Relaxed surfaces of Y3SeO4H (R-3m)

Miller indices refer to the conventional cell with roughly a = 3.8 Å, c = 64.3 Å. A slab's termination, or an adsorbate's site, needn't be the most stable one. Unless it was free, the lattice is the bulk crystal's, which may come from another functional.

A (0001) slab (2 H, 8 O, 2 Se and 6 Y atoms), relaxed in r2SCAN+rVV10:
18
Lattice="3.7694 0 0 -1.8847 3.2644 0 0 0 36.3691" pbc="T T F"
H 0 0 7.675
O 0 0 8.635
Y 0 2.176 9.888
O 1.885 1.088 10.472
O 0 2.176 12.165
Y 1.885 1.088 12.745
Se 0 0 14.746
Y 1.885 1.088 16.747
O 0 2.176 17.32
O 1.885 1.088 19.049
Y 0 2.176 19.622
Se 0 0 21.623
Y 0 2.176 23.625
O 1.885 1.088 24.204
O 0 2.176 25.897
Y 1.885 1.088 26.481
O 0 0 27.734
H 0 0 28.694

A (0001) slab (4 H, 16 O, 4 Se and 12 Y atoms), relaxed in r2SCAN+rVV10 with the first 20 atoms held:
36
Lattice="3.7694 0 0 -1.8847 3.2644 0 0 0 57.8446" pbc="T T F"
O 0 2.176 17.318
O 1.885 1.088 19.051
Y 0 2.176 19.623
Se 0 0 21.624
Y 0 2.176 23.625
O 1.885 1.088 24.204
O 0 2.176 25.902
Y 1.885 1.088 26.485
O 0 0 27.744
H 0 0 28.719
H 0 2.176 29.126
O 0 2.176 30.101
Y 1.885 1.088 31.36
O 0 0 31.943
O 1.885 1.088 33.64
Y 0 0 34.219
Se 0 2.176 36.221
Y 0 0 38.222
O 1.885 1.088 38.794
O 0 0 40.527
H 0 0 7.675
O 0 0 8.635
Y 0 2.176 9.888
O 1.885 1.088 10.472
O 0 2.176 12.165
Y 1.885 1.088 12.745
Se 0 0 14.746
Y 1.885 1.088 16.747
Y 1.885 1.088 41.097
Se 0 2.176 43.098
Y 1.885 1.088 45.1
O 0 0 45.68
O 1.885 1.088 47.373
Y 0 0 47.957
O 0 2.176 49.21
H 0 2.176 50.17
